Relaxed structures from a DFT study of these cases:
- tetrakis(dimethylamido)hafnium adsorbed on a full inhibitor layer of trimethoxy(propyl)silane (bound by Si(nPr)(OMe)3 + H* → SiC5H13O2* + CH4O; 2.5 per nm²) on amorphous HfO2 with 6.7 OH per nm²
- the reaction Hf(NMe2)4 → HfC8H24N4(H)* (in which the surface's O-H bond parts, with what it took from the surface in brackets; Hf(NMe2)4 = tetrakis(dimethylamido)hafnium) at a full inhibitor layer of trimethoxy(propyl)silane (bound by Si(nPr)(OMe)3 + H* → SiC5H13O2* + CH4O; 2.5 per nm²) on amorphous HfO2 with 6.7 OH per nm²
- the reaction O-H* + Hf(NMe2)4 → O-Hf(NMe2)3* + HNMe2 (Hf(NMe2)4 = tetrakis(dimethylamido)hafnium) at a full inhibitor layer of trimethoxy(propyl)silane (bound by Si(nPr)(OMe)3 + H* → SiC5H13O2* + CH4O; 2.5 per nm²) on amorphous HfO2 with 6.7 OH per nm²
- the reaction O-[C5H13O2Si]* + Hf(NMe2)4 → O-Hf(NMe2)3* + [C5H13O2Si]NMe2* (Hf(NMe2)4 = tetrakis(dimethylamido)hafnium) at a full inhibitor layer of trimethoxy(propyl)silane (bound by Si(nPr)(OMe)3 + H* → SiC5H13O2* + CH4O; 2.5 per nm²) on amorphous HfO2 with 6.7 OH per nm²
- tetrakis(dimethylamido)hafnium adsorbed on a full inhibitor layer of trimethoxy(propyl)silane (bound by Si(nPr)(OMe)3 + H* → SiC5H13O2* + CH4O; 2.5 per nm²), less one molecule per cell, on amorphous HfO2 with 6.7 OH per nm²
- the reaction Hf(NMe2)4 → HfC8H24N4(H)* (in which the surface's O-H bond parts, with what it took from the surface in brackets; Hf(NMe2)4 = tetrakis(dimethylamido)hafnium) at a full inhibitor layer of trimethoxy(propyl)silane (bound by Si(nPr)(OMe)3 + H* → SiC5H13O2* + CH4O; 2.5 per nm²), less one molecule per cell, on amorphous HfO2 with 6.7 OH per nm²
- the reaction O-H* + Hf(NMe2)4 → O-Hf(NMe2)3* + HNMe2 (Hf(NMe2)4 = tetrakis(dimethylamido)hafnium) at a full inhibitor layer of trimethoxy(propyl)silane (bound by Si(nPr)(OMe)3 + H* → SiC5H13O2* + CH4O; 2.5 per nm²), less one molecule per cell, on amorphous HfO2 with 6.7 OH per nm²
- the reaction O-[C5H13O2Si]* + Hf(NMe2)4 → O-Hf(NMe2)3* + [C5H13O2Si]NMe2* (Hf(NMe2)4 = tetrakis(dimethylamido)hafnium) at a full inhibitor layer of trimethoxy(propyl)silane (bound by Si(nPr)(OMe)3 + H* → SiC5H13O2* + CH4O; 2.5 per nm²), less one molecule per cell, on amorphous HfO2 with 6.7 OH per nm²

They can include metastable forms and reference structures, such as a clean host or a free molecule. Learned potentials proposed many of the starting structures, and made any amorphous part.

A slab (C21H67Hf29N3O69Si3), relaxed in r2SCAN+rVV10 with the first 49 atoms held:
192
Lattice="11.0452 0 0 -0.3012 10.8186 0 0 0 35" pbc="T T F"
H 3.936 6.808 6
O 4.147 7.473 6.655
H 0.503 1.544 7.021
H 2.618 3.776 7.005
O 1.034 0.885 7.479
O 1.971 3.436 7.627
H 6.892 8.544 7.691
O 1.544 9.102 7.869
O 9.528 8.735 8.066
Hf 3.057 7.979 8.209
H 4.377 10.627 8.22
O 2.018 6.307 8.3
O 4.565 9.685 8.311
O 6.901 8.257 8.61
Hf -0.088 9.996 8.559
O 10.165 4.413 8.75
Hf 2.333 1.742 8.914
O 4.261 1.958 8.916
Hf 1.026 4.792 8.981
H 6.879 6.044 8.958
O 9.872 0.572 9.287
O 6.962 5.309 9.578
O 7.571 2.533 9.751
Hf 8.725 8.243 9.782
O 1.72 0.124 9.932
Hf 5.617 9.168 10.042
O 1.548 3.061 10.13
Hf 8.717 4.309 10.109
O 3.958 7.954 10.117
Hf 5.618 2.347 10.356
O 9.403 6.454 10.389
O 10.53 9.066 10.431
O 5.564 0.263 10.567
Hf 8.797 1.012 10.78
O 7.66 9.826 10.836
O 0.983 5.385 10.872
O 5.046 4.194 10.951
O 6.887 7.56 10.973
O 9.74 2.813 11.216
Hf 6.206 5.764 11.69
O 1.466 8.172 11.661
Hf 0.733 10.249 11.7
Hf -0.152 6.857 11.828
Hf 0.517 3.438 11.92
O 7.726 4.499 11.956
O 4.279 2.079 12.061
O 6.846 1.814 12.203
Hf 3.387 7.977 12.179
O 5.192 9.052 12.168
O 9.935 0.162 12.283
O 0.963 1.466 12.322
O 4.175 6.112 12.335
O 10.296 5.031 12.578
O 2.816 10.174 12.559
Hf 5.115 0.301 12.683
Hf 4.017 4.028 12.685
Hf 7.373 8.696 12.747
O 9.409 8.101 12.751
O 2.124 3.754 13.187
O 6.782 6.832 13.441
O 6.662 10.458 13.499
Hf 7.43 3.09 13.654
O 5.674 4.142 13.67
O 0.465 9.911 13.732
O 0.393 6.848 13.9
Hf 10.775 1.06 13.993
O -0.068 3.15 14.195
O 2.983 8.088 14.224
O 8.841 1.736 14.295
O 4.358 0.309 14.583
Hf 10.203 5.146 14.555
O 8.266 4.684 14.74
Hf 10.148 8.59 14.703
O 7.982 8.776 14.807
Hf 2.27 10.132 14.776
O 1.591 1.227 15.048
H 5.758 4.785 15.005
Hf 7.885 0.118 15.15
O 3.195 5.052 15.083
O 6.521 1.877 15.2
Hf 1.883 3.35 15.152
Hf 7.33 6.699 15.389
Hf 1.927 6.812 15.405
O 9.633 10.52 15.407
O 9.412 6.837 15.526
O 0.776 4.998 15.791
O 5.91 5.228 15.907
O 0.964 8.561 15.858
O 5.867 7.973 16.04
O 3.698 2.84 16.156
H 4.996 7.601 16.249
Hf 5.011 1.245 16.413
H 5.966 9.457 16.443
H 10.843 2.831 16.637
O 6.182 10.454 16.583
H 7.441 3.42 16.783
O 3.016 10.508 16.821
O 3.428 6.779 16.871
Hf 4.17 4.783 16.963
H 9.002 4.151 17.273
H 8.202 8.47 17.397
H 1.315 2.424 17.538
C 0.256 2.717 17.63
C 8.182 3.498 17.57
H 10.012 6.019 17.639
H 3.348 7.436 17.617
H 0.126 9.654 17.701
H 8.587 2.509 17.8
O 7.595 6.525 17.772
H 10.454 7.716 17.842
H 10.781 1.879 18.1
O 5.623 2.071 18.095
O 2.652 4.41 18.225
C 7.714 7.907 18.194
O 0.909 6.398 18.256
C 10.567 6.718 18.255
Si 2.458 10.079 18.303
O 0.086 3.872 18.39
H 6.727 8.334 18.359
H 0.614 0.328 18.567
O 5.316 5.357 18.572
O 3.154 8.608 18.636
C 0.617 10.098 18.567
O 7.594 4.007 18.776
Si 1.276 4.902 18.868
Si 6.862 5.499 18.918
H 6.524 10.658 19.038
H 8.324 7.982 19.092
H 3.377 2.286 19.246
H 10.159 6.701 19.268
O 3.408 0.235 19.425
H 5.252 9.589 19.579
H 1.856 1.573 19.819
H 3.879 7.107 19.819
C 2.949 1.494 19.86
H 9.468 3.455 19.898
C 3.207 7.964 19.913
H 0.372 8.385 19.851
C 0.113 9.443 19.867
H 10.061 9.48 19.866
C 6.041 10.262 19.942
Hf 6.458 2.245 19.969
H 10.425 2.009 20.238
H 2.219 7.611 20.206
H 3.921 4.069 20.368
H 8.415 6.502 20.447
H 6.802 9.667 20.47
C 9.583 2.631 20.591
C 7.421 6.061 20.596
N 8.37 1.866 20.741
C 1.285 4.951 20.728
H 3.596 8.646 20.669
N 5.832 0.51 20.762
H 6.158 7.813 20.81
H 3.26 1.632 20.896
H 2.236 5.391 21.043
H 1.32 3.907 21.068
H 10.227 5.301 21.13
H 7.612 5.149 21.168
H 0.173 6.743 21.208
C 0.616 10.049 21.172
H 9.369 0.084 21.334
H 0.635 0.28 21.266
H 1.702 9.99 21.257
N 5.647 3.459 21.394
C 4.336 4.058 21.375
C 6.574 7.02 21.432
C 0.152 5.677 21.46
H 9.908 3.045 21.562
C 8.649 0.824 21.717
H 4.362 5.102 21.722
H 3.925 10.382 21.746
H 5.715 6.482 21.836
C 5.176 0.079 21.958
H 7.749 0.301 22.023
H 3.634 3.53 22.041
H 0.183 9.52 22.026
H 8.214 8.223 22.182
H 5.494 10.199 22.544
H 4.951 0.937 22.595
H 9.11 1.256 22.621
C 7.38 7.63 22.571
C 6.229 3.55 22.722
H 7.208 3.071 22.751
H 6.347 4.599 23.038
C 0.258 5.526 22.973
H 7.802 6.847 23.208
H 6.772 8.284 23.199
H 0.201 4.473 23.26
H 1.211 5.916 23.338
H 5.587 3.067 23.474
H 10.501 6.059 23.487

A slab (C15H50Hf28O69Si3), relaxed in r2SCAN+rVV10 with the first 49 atoms held:
165
Lattice="11.0452 0 0 -0.3012 10.8186 0 0 0 30" pbc="T T F"
H 3.936 6.808 6
O 4.147 7.473 6.655
H 0.503 1.544 7.021
H 2.618 3.776 7.005
O 1.034 0.885 7.479
O 1.971 3.436 7.627
H 6.892 8.544 7.691
O 1.544 9.102 7.87
O 9.528 8.735 8.066
Hf 3.057 7.979 8.209
H 4.377 10.627 8.22
O 2.018 6.307 8.3
O 4.565 9.685 8.312
O 6.901 8.257 8.61
Hf -0.088 9.996 8.559
O 10.165 4.413 8.75
Hf 2.333 1.742 8.914
O 4.261 1.958 8.916
Hf 1.026 4.792 8.981
H 6.879 6.044 8.958
O 9.872 0.572 9.287
O 6.962 5.309 9.578
O 7.571 2.533 9.751
Hf 8.725 8.243 9.782
O 1.72 0.124 9.932
Hf 5.617 9.168 10.042
O 1.548 3.061 10.13
Hf 8.717 4.309 10.109
O 3.958 7.954 10.117
Hf 5.618 2.347 10.356
O 9.403 6.454 10.389
O 10.53 9.066 10.431
O 5.564 0.263 10.567
Hf 8.797 1.012 10.78
O 7.66 9.826 10.836
O 0.983 5.385 10.872
O 5.046 4.194 10.951
O 6.887 7.56 10.973
O 9.74 2.813 11.216
Hf 6.206 5.764 11.69
O 1.466 8.172 11.661
Hf 0.733 10.249 11.7
Hf -0.152 6.857 11.828
Hf 0.517 3.438 11.92
O 7.726 4.499 11.956
O 4.279 2.079 12.061
O 6.846 1.814 12.203
Hf 3.387 7.977 12.179
O 5.192 9.052 12.168
O 9.955 0.159 12.269
O 0.979 1.472 12.329
O 4.179 6.116 12.338
O 10.292 5.032 12.591
O 2.81 10.181 12.557
Hf 5.154 0.305 12.651
Hf 7.392 8.699 12.739
Hf 4.02 3.999 12.756
O 9.41 8.104 12.764
O 2.091 3.832 13.168
O 6.797 6.865 13.472
O 6.686 10.455 13.488
Hf 7.478 3.13 13.624
O 5.759 4.237 13.616
O 0.461 9.907 13.726
O 0.373 6.873 13.896
Hf 10.8 1.069 13.985
O 8.87 1.739 14.243
O -0.062 3.154 14.229
O 3.009 8.112 14.228
O 4.418 0.243 14.553
Hf 10.201 5.155 14.575
Hf 10.164 8.599 14.728
Hf 2.269 10.102 14.732
O 8.276 4.675 14.823
O 7.989 8.792 14.826
H 5.8 4.913 14.853
O 3.188 5.15 14.985
Hf 7.929 0.142 15.124
O 1.597 1.221 15.055
O 6.582 1.874 15.141
Hf 1.872 3.339 15.178
Hf 1.921 6.801 15.343
O 3.881 2.827 15.383
Hf 7.367 6.767 15.415
O 9.657 10.541 15.414
O 9.437 6.853 15.594
O 0.742 5.057 15.804
O 5.862 5.38 15.777
O 0.958 8.573 15.862
Hf 4.991 1.318 16.199
O 6.059 8.038 16.372
O 6.27 10.617 16.641
Hf 4.216 4.699 16.745
H 6.095 9.616 16.651
O 3.025 10.478 16.699
H 10.505 2.697 16.814
H 5.3 7.63 16.803
O 3.073 6.557 17.055
H 0.676 1.463 17.234
O 2.388 3.665 17.334
O 5.248 2.989 17.486
C 10.908 2.078 17.628
H 3.274 7.219 17.734
H 9.243 7.727 17.759
O 7.686 6.397 17.93
H 10.11 1.407 17.952
H 8.83 3.818 17.975
H 0.035 10.014 18.045
H 5.954 3.204 18.124
H 0.585 6.859 18.077
H 10.486 5.516 18.198
H 7.675 8.464 18.194
Si 3.105 10.252 18.281
O 5.108 5.59 18.392
C 8.339 7.61 18.356
O 4.624 0.55 18.521
O 0.264 2.88 18.724
C 0.187 6.092 18.75
O 3.629 8.738 18.674
Si 1.644 3.782 18.779
C 8.462 3.653 18.989
Si 6.588 5.641 18.968
O 7.105 4.072 19.097
C 0.358 9.878 19.082
H 1.723 0.928 19.179
H 8.505 2.587 19.219
H 0.558 8.808 19.183
O 1.231 5.288 19.254
C 1.639 10.685 19.323
H 6.421 0.005 19.374
H 8.618 7.553 19.406
C 5.543 0.615 19.603
H 10.747 6.589 19.595
H 5.842 1.655 19.744
H 9.106 4.183 19.693
H 3.336 2.339 19.799
H 9.346 9.8 19.808
H 3.747 7.094 19.882
H 10.439 0.55 20.02
C 3.479 8.147 19.971
C 10.295 10.287 20.048
C 2.799 3.235 20.125
H 3.566 4.017 20.213
H 2.447 8.223 20.323
H 1.937 10.604 20.379
H 5.078 0.26 20.527
H 6.581 7.532 20.548
C 6.649 6.442 20.65
H 4.146 8.626 20.693
H 8.785 6.242 21.03
H 10.557 10.024 21.077
H 5.72 6.142 21.151
H 1.339 2.253 21.378
C 2.134 3 21.483
C 7.835 6.065 21.547
H 7.804 4.989 21.74
H 1.64 3.922 21.809
H 3.593 1.598 22.258
C 3.124 2.543 22.547
H 3.925 3.276 22.674
H 7.922 7.903 22.69
C 7.838 6.827 22.865
H 6.91 6.655 23.415
H 2.645 2.395 23.517
H 8.67 6.526 23.505

A slab (C15H50Hf28O69Si3), relaxed in r2SCAN+rVV10 with the first 49 atoms held:
165
Lattice="11.0452 0 0 -0.3012 10.8186 0 0 0 30" pbc="T T F"
H 3.936 6.808 6
O 4.147 7.473 6.655
H 0.503 1.544 7.021
H 2.618 3.776 7.005
O 1.034 0.885 7.479
O 1.971 3.436 7.627
H 6.892 8.544 7.691
O 1.544 9.102 7.87
O 9.528 8.735 8.066
Hf 3.057 7.979 8.209
H 4.377 10.627 8.22
O 2.018 6.307 8.3
O 4.565 9.685 8.312
O 6.901 8.257 8.61
Hf -0.088 9.996 8.559
O 10.165 4.413 8.75
Hf 2.333 1.742 8.914
O 4.261 1.958 8.916
Hf 1.026 4.792 8.981
H 6.879 6.044 8.958
O 9.872 0.572 9.287
O 6.962 5.309 9.578
O 7.571 2.533 9.751
Hf 8.725 8.243 9.782
O 1.72 0.124 9.932
Hf 5.617 9.168 10.042
O 1.548 3.061 10.13
Hf 8.717 4.309 10.109
O 3.958 7.954 10.117
Hf 5.618 2.347 10.356
O 9.403 6.454 10.389
O 10.53 9.066 10.431
O 5.564 0.263 10.567
Hf 8.797 1.012 10.78
O 7.66 9.826 10.836
O 0.983 5.385 10.872
O 5.046 4.194 10.951
O 6.887 7.56 10.973
O 9.74 2.813 11.216
Hf 6.206 5.764 11.69
O 1.466 8.172 11.661
Hf 0.733 10.249 11.7
Hf -0.152 6.857 11.828
Hf 0.517 3.438 11.92
O 7.726 4.499 11.956
O 4.279 2.079 12.061
O 6.846 1.814 12.203
Hf 3.387 7.977 12.179
O 5.192 9.052 12.168
O 9.959 0.16 12.266
O 0.976 1.476 12.336
O 4.17 6.111 12.338
Hf 5.154 0.304 12.633
O 10.297 5.032 12.594
O 2.799 10.18 12.551
Hf 7.385 8.698 12.741
Hf 4.003 4.005 12.776
O 9.406 8.109 12.76
O 2.073 3.814 13.209
O 6.8 6.856 13.462
O 6.679 10.456 13.491
Hf 7.487 3.134 13.616
O 5.758 4.231 13.612
O 0.465 9.907 13.726
O 0.376 6.893 13.892
Hf 10.8 1.069 13.991
O 8.861 1.717 14.237
O 3.033 8.119 14.22
O -0.08 3.151 14.262
O 4.408 0.198 14.532
Hf 10.198 5.16 14.576
Hf 10.163 8.59 14.713
Hf 2.26 10.089 14.748
O 8.284 4.656 14.82
O 7.99 8.8 14.825
H 5.81 4.886 14.857
O 3.214 5.151 14.993
Hf 7.917 0.137 15.127
O 1.596 1.2 15.079
O 6.572 1.882 15.113
Hf 1.828 3.327 15.246
Hf 1.962 6.786 15.33
O 3.873 2.841 15.381
Hf 7.319 6.787 15.42
O 9.652 10.526 15.404
O 9.41 6.855 15.569
O 0.757 5.11 15.787
O 5.89 5.334 15.791
O 1.008 8.594 15.858
Hf 4.955 1.311 16.11
O 5.871 8.094 16.108
H 5.008 7.71 16.302
H 5.977 9.651 16.574
O 6.219 10.635 16.652
Hf 4.243 4.687 16.785
O 3.152 10.577 16.799
H 9.246 2.979 17.007
O 3.193 6.599 17.008
H 9.934 1.33 17.062
H 0.386 10.774 17.224
O 0.238 2.835 17.344
O 2.447 3.795 17.366
C 9.969 2.326 17.509
O 5.101 2.807 17.606
H 9.118 7.905 17.56
H 3.205 7.293 17.697
H 9.883 5.45 17.767
H 0.052 6.736 17.818
O 7.477 6.697 17.831
H 7.6 8.778 17.909
C 8.207 7.901 18.15
Si 2.476 10.24 18.244
C 0.674 10.676 18.273
H 5.584 2.923 18.426
Si 1.203 3.689 18.396
O 5.197 5.413 18.44
C 10.616 5.949 18.406
H 7.742 3.807 18.497
H 9.709 2.237 18.566
O 2.827 8.654 18.608
H 9.713 9.998 18.599
H 0.904 0.864 18.691
H -0.139 8.728 18.701
O 0.521 5.059 18.93
H 5.519 0.068 19.005
C 10.715 9.767 18.981
Si 6.444 6.159 19.084
H 8.478 7.928 19.204
H 10.091 6.4 19.251
O 3.482 0.322 19.423
C 7.882 3.945 19.575
H 6.004 8.506 19.619
C 4.83 0.237 19.843
H 8.953 3.92 19.789
C 2.479 8.038 19.848
H 2.227 1.996 19.894
H 2.967 7.062 19.884
H 1.402 7.881 19.923
C 1.705 2.946 20.013
O 7.35 5.171 20.028
H 7.41 3.107 20.103
C 6.038 7.584 20.211
H 5.098 1.177 20.334
H 2.467 3.646 20.391
C 10.701 9.915 20.498
H 5.013 7.434 20.563
H 4.659 10.242 20.561
H 10.826 2.195 20.667
H 2.816 8.641 20.696
H 10.611 0.074 20.787
H 0.659 9.838 20.922
H 10.076 9.156 20.975
C 0.584 2.835 21.052
H 8.009 7.701 21.139
H 0.134 3.82 21.21
C 6.956 7.758 21.431
H 6.93 9.926 21.529
H 6.807 6.911 22.105
H 1.515 1.282 22.242
C 6.719 9.067 22.174
C 1.074 2.271 22.38
H 5.68 9.15 22.505
H 1.842 2.918 22.81
H 0.262 2.183 23.105
H 7.357 9.149 23.056

A slab (C23H74Hf29N4O69Si3), relaxed in r2SCAN+rVV10 with the first 49 atoms held:
202
Lattice="11.0452 0 0 -0.3012 10.8186 0 0 0 35" pbc="T T F"
H 3.936 6.808 6
O 4.147 7.473 6.655
H 0.503 1.544 7.021
H 2.618 3.776 7.005
O 1.034 0.885 7.479
O 1.971 3.436 7.627
H 6.892 8.544 7.691
O 1.544 9.102 7.869
O 9.528 8.735 8.066
Hf 3.057 7.979 8.209
H 4.377 10.627 8.22
O 2.018 6.307 8.3
O 4.565 9.685 8.311
O 6.901 8.257 8.61
Hf -0.088 9.996 8.559
O 10.165 4.413 8.75
Hf 2.333 1.742 8.914
O 4.261 1.958 8.916
Hf 1.026 4.792 8.981
H 6.879 6.044 8.958
O 9.872 0.572 9.287
O 6.962 5.309 9.578
O 7.571 2.533 9.751
Hf 8.725 8.243 9.782
O 1.72 0.124 9.932
Hf 5.617 9.168 10.042
O 1.548 3.061 10.13
Hf 8.717 4.309 10.109
O 3.958 7.954 10.117
Hf 5.618 2.347 10.356
O 9.403 6.454 10.389
O 10.53 9.066 10.431
O 5.564 0.263 10.567
Hf 8.797 1.012 10.78
O 7.66 9.826 10.836
O 0.983 5.385 10.872
O 5.046 4.194 10.951
O 6.887 7.56 10.973
O 9.74 2.813 11.216
Hf 6.206 5.764 11.69
O 1.466 8.172 11.661
Hf 0.733 10.249 11.7
Hf -0.152 6.857 11.828
Hf 0.517 3.438 11.92
O 7.726 4.499 11.956
O 4.279 2.079 12.061
O 6.846 1.814 12.203
Hf 3.387 7.977 12.179
O 5.192 9.052 12.168
O 9.965 0.164 12.268
O 0.997 1.478 12.341
O 4.183 6.116 12.347
O 2.798 10.169 12.544
Hf 5.131 0.297 12.648
O 10.286 5.044 12.589
Hf 7.39 8.705 12.734
Hf 4.038 3.985 12.793
O 9.412 8.107 12.773
O 2.089 3.9 13.142
O 6.802 6.863 13.458
O 6.687 10.464 13.468
Hf 7.494 3.143 13.601
O 5.79 4.278 13.619
O 0.467 9.912 13.735
O 0.374 6.889 13.92
Hf 10.809 1.073 13.985
O 8.888 1.753 14.246
O -0.049 3.17 14.197
O 3.016 8.104 14.239
O 4.391 0.179 14.54
Hf 10.198 5.182 14.567
Hf 10.166 8.593 14.728
O 8.277 4.695 14.812
O 7.985 8.796 14.827
Hf 2.26 10.089 14.771
H 5.806 4.879 14.911
O 3.199 5.135 15.039
Hf 7.922 0.155 15.097
O 1.582 1.226 15.101
O 6.594 1.909 15.101
Hf 1.869 3.36 15.138
O 3.894 2.846 15.198
Hf 1.977 6.774 15.373
Hf 7.312 6.77 15.389
O 9.647 10.538 15.399
O 9.402 6.862 15.621
O 0.734 5.069 15.8
O 5.876 5.311 15.854
O 0.998 8.598 15.879
Hf 4.978 1.377 16.126
O 5.859 8.058 16.117
H 4.996 7.657 16.287
H 5.973 9.636 16.476
H 9.734 3.286 16.635
O 6.221 10.617 16.573
H 10.977 1.997 16.737
Hf 4.27 4.505 16.823
O 3.082 10.565 16.817
O 3.198 6.524 17.066
C 10.255 2.596 17.305
O 2.293 3.627 17.299
O 5.016 2.756 17.554
H 9.004 8.009 17.599
H 10.374 10.377 17.553
H 9.511 1.898 17.704
H 10.616 6.01 17.687
H 3.149 7.138 17.816
O 7.408 6.756 17.911
H 0.826 7.226 17.933
H 7.492 8.825 18.09
C 8.134 7.955 18.249
Si 2.545 10.276 18.314
O 10.864 3.277 18.378
C 0.247 6.441 18.426
H 1.139 1.162 18.532
O 5.198 5.293 18.539
Si 1.325 3.917 18.576
H 5.13 9.828 18.581
C 10.659 10.213 18.594
H 8.061 3.831 18.66
H 9.061 5.295 18.713
O 2.637 8.652 18.687
H -0.251 9.134 18.7
H 5.748 0.734 18.77
C 1.22 0.131 18.884
O 1.103 5.48 19.008
Si 6.355 6.201 19.087
H 10.71 6.912 19.222
H 8.559 10.383 19.211
C 4.959 10.693 19.226
C 8.506 4.584 19.311
H 8.476 7.926 19.286
O 3.883 0.151 19.403
H 7.396 1.701 19.352
C 9.555 10.694 19.535
H 9.862 0.967 19.587
H 5.047 8.12 19.71
H 2.647 2.312 19.887
H 5.864 3.19 19.873
H 1.353 0.216 19.972
H 9.19 4.131 20.027
O 7.457 5.283 20.047
C 2.318 8.272 20.026
C 2.076 3.214 20.125
H 2.455 7.193 20.112
H 5.415 10.498 20.196
C 5.708 7.463 20.283
H 1.275 8.504 20.264
C 7.376 1.917 20.418
H 2.807 3.953 20.477
H 7.15 9.039 20.649
H 9.713 10.324 20.554
H 8.348 2.337 20.688
H 2.963 8.789 20.743
H 0.3 2.23 20.834
N 6.264 2.847 20.755
H 9.263 6.581 20.785
H 4.558 1.557 20.86
H 5.017 6.869 20.895
H 7.27 0.987 20.972
C 1.053 2.923 21.226
C 6.606 8.279 21.218
C 5.176 2.177 21.508
H 0.511 3.842 21.481
H 10.787 5.98 21.451
C 9.789 6.366 21.711
H 7.368 7.635 21.671
H 5.044 9.615 21.946
H 4.532 2.924 21.968
H 4.197 4.986 21.951
Hf 7.269 4.456 22.125
H 2.214 1.407 22.25
H 9.939 7.323 22.235
H 5.618 1.574 22.299
C 5.818 8.95 22.338
C 1.669 2.326 22.486
N 9.039 5.436 22.537
H 9.597 2.552 22.58
H 2.377 3.021 22.945
C 4.418 5.353 22.958
H 3.98 6.358 23.031
H 5.317 8.201 22.951
H 6.47 9.537 22.992
H 8.727 1.09 23.086
H 0.911 2.084 23.237
N 5.843 5.378 23.215
C 8.916 2.147 23.333
N 7.692 2.919 23.405
H 10.768 4.871 23.629
H 3.885 4.713 23.677
C 9.754 5.267 23.793
H 9.452 2.161 24.294
H 9.869 6.232 24.31
H 6.626 1.381 24.401
C 6.863 2.453 24.497
H 5.921 3.001 24.533
H 9.226 4.585 24.459
C 6.138 5.945 24.519
H 5.739 6.963 24.617
H 7.215 5.991 24.684
H 5.694 5.341 25.324
H 7.37 2.577 25.466

A slab (C18H62Hf29N4O67Si2), relaxed in r2SCAN+rVV10 with the first 49 atoms held:
182
Lattice="11.0452 0 0 -0.3012 10.8186 0 0 0 35" pbc="T T F"
H 3.936 6.808 6
O 4.147 7.473 6.655
H 0.503 1.544 7.021
H 2.618 3.776 7.005
O 1.034 0.885 7.479
O 1.971 3.436 7.627
H 6.892 8.544 7.691
O 1.544 9.102 7.869
O 9.528 8.735 8.066
Hf 3.057 7.979 8.209
H 4.377 10.627 8.22
O 2.018 6.307 8.3
O 4.565 9.685 8.311
O 6.901 8.257 8.61
Hf -0.088 9.996 8.559
O 10.165 4.413 8.75
Hf 2.333 1.742 8.914
O 4.261 1.958 8.916
Hf 1.026 4.792 8.981
H 6.879 6.044 8.958
O 9.872 0.572 9.287
O 6.962 5.309 9.578
O 7.571 2.533 9.751
Hf 8.725 8.243 9.782
O 1.72 0.124 9.932
Hf 5.617 9.168 10.042
O 1.548 3.061 10.13
Hf 8.717 4.309 10.109
O 3.958 7.954 10.117
Hf 5.618 2.347 10.356
O 9.403 6.454 10.389
O 10.53 9.066 10.431
O 5.564 0.263 10.567
Hf 8.797 1.012 10.78
O 7.66 9.826 10.836
O 0.983 5.385 10.872
O 5.046 4.194 10.951
O 6.887 7.56 10.973
O 9.74 2.813 11.216
Hf 6.206 5.764 11.69
O 1.466 8.172 11.661
Hf 0.733 10.249 11.7
Hf -0.152 6.857 11.828
Hf 0.517 3.438 11.92
O 7.726 4.499 11.956
O 4.279 2.079 12.061
O 6.846 1.814 12.203
Hf 3.387 7.977 12.179
O 5.192 9.052 12.168
O 9.965 0.164 12.261
O 0.985 1.478 12.343
O 4.173 6.115 12.325
Hf 5.165 0.308 12.648
O 10.296 5.03 12.589
O 2.809 10.177 12.559
Hf 4.004 4.005 12.73
O 9.412 8.097 12.776
Hf 7.387 8.681 12.753
O 2.083 3.834 13.177
O 6.784 6.86 13.483
O 6.686 10.449 13.494
Hf 7.464 3.128 13.632
O 5.735 4.212 13.6
O 0.46 9.91 13.725
O 0.387 6.862 13.899
Hf 10.793 1.072 13.992
O 8.858 1.731 14.243
O 3.024 8.114 14.238
O -0.074 3.157 14.255
O 4.413 0.287 14.534
Hf 10.207 5.146 14.571
Hf 10.162 8.596 14.737
Hf 2.275 10.103 14.716
O 8.271 4.689 14.801
H 5.712 4.975 14.801
O 7.971 8.769 14.834
O 3.177 5.165 14.999
Hf 7.922 0.129 15.133
O 1.57 1.223 15.093
O 6.579 1.868 15.155
Hf 1.87 3.332 15.196
Hf 1.918 6.807 15.356
O 9.641 10.529 15.393
O 3.87 2.831 15.457
Hf 7.402 6.726 15.451
O 9.465 6.85 15.607
O 5.781 5.434 15.716
O 0.731 5.062 15.833
O 0.975 8.595 15.854
Hf 4.988 1.313 16.212
O 6.335 7.919 16.716
O 3.097 10.491 16.655
O 6.274 10.629 16.673
Hf 4.204 4.714 16.764
H 6.178 9.649 16.839
H 0.428 0.126 17.224
O 2.954 6.494 17.152
H 5.628 7.477 17.202
O 2.34 3.687 17.318
H 8.725 3.812 17.341
H 9.786 5.261 17.311
O 5.244 3 17.521
H 1.678 4.331 17.598
O 7.8 5.646 17.676
C 8.941 4.781 17.8
H 3.155 7.199 17.787
Si 2.915 10.404 18.24
H 5.827 3.117 18.287
O 5.183 5.671 18.34
C 0.062 10.784 18.301
H 9.291 0.463 18.39
H -0.123 9.714 18.427
O 4.521 0.557 18.624
H 10.376 1.835 18.676
O 3.193 8.855 18.727
H 1.851 1.441 18.792
C 1.694 0.363 18.949
C 10.235 0.763 18.857
H 9.209 4.635 18.851
Si 6.661 5.561 18.921
H 10.17 7.089 18.868
H 0.785 7.686 18.906
H 0.47 5.971 19.17
H 7.512 8.624 19.18
C 0.093 6.976 19.382
H 5.808 8.357 19.368
O 6.81 4.031 19.554
H 1.723 3.597 19.719
C 4.661 1.292 19.834
H 4.097 2.225 19.783
H 10.132 0.621 19.939
C 6.763 8.272 19.895
H 1.654 0.223 20.038
H 5.718 1.524 19.975
H 3.461 7.393 20.128
C 3.175 8.448 20.092
H 8.159 2.684 20.328
C 7.041 6.804 20.25
H 2.177 8.554 20.525
C 7.611 3.583 20.631
H 0.211 3.719 20.637
H 8.079 6.695 20.595
H 9.527 8.681 20.581
H 4.317 0.701 20.689
C 1.299 3.573 20.732
H 3.811 4.573 20.716
H 3.897 9.02 20.684
N -0.035 7.19 20.812
H 0.117 9.31 20.773
H 6.552 10.218 20.845
H 8.337 4.337 20.954
H 1.444 2.555 21.128
H 6.414 6.517 21.108
C 10.482 8.507 21.098
C 6.738 9.176 21.122
H 6.973 3.334 21.485
N 1.886 4.58 21.596
C 3.321 4.453 21.695
H 7.685 9.137 21.668
H 5.953 8.865 21.818
H 3.614 3.466 22.09
H 10.315 8.639 22.173
Hf 0.535 5.908 22.307
H 3.725 5.211 22.372
H 2.871 7.585 22.494
H 9.03 3.076 23.011
H 7.867 5.316 23.031
N 9.963 4.978 23.137
H 10.79 3.053 23.229
H 8.859 6.767 23.202
C 9.875 3.583 23.506
C 8.776 5.718 23.506
C 2.515 7.799 23.507
H 2.342 8.886 23.573
N 1.323 7.034 23.801
H 3.338 7.554 24.197
H 9.732 3.459 24.59
H 8.608 5.699 24.595
C 0.85 7.255 25.148
H -0.038 6.65 25.342
H 0.591 8.311 25.324
H 1.614 6.982 25.893
